Relaxed structures: Si2As2O

In Si2As2O, every As atom was replaced by P or Sb. Each began in the structure of Si2As2O, and the atoms and the lattice relaxed within its symmetry.

Si2As2O (I4/mmm), unstable to distortion according to a learned potential, relaxed in PBE (VASP):
{"group": "I4/mmm", "cell": {"a": 4.659, "c": 10.166}, "sites": [["As", "4d", 0, 0.5, 0.25], ["O", "2b", 0, 0, 0.5], ["Si", "4e", 0, 0, 0.3389]]}

Si2Sb2O (I4/mmm), held on the lattice of Si2As2O, relaxed in PBE (VASP):
{"group": "I4/mmm", "cell": {"a": 4.659, "c": 10.166}, "sites": [["O", "2b", 0, 0, 0.5], ["Sb", "4d", 0, 0.5, 0.25], ["Si", "4e", 0, 0, 0.3425]]}
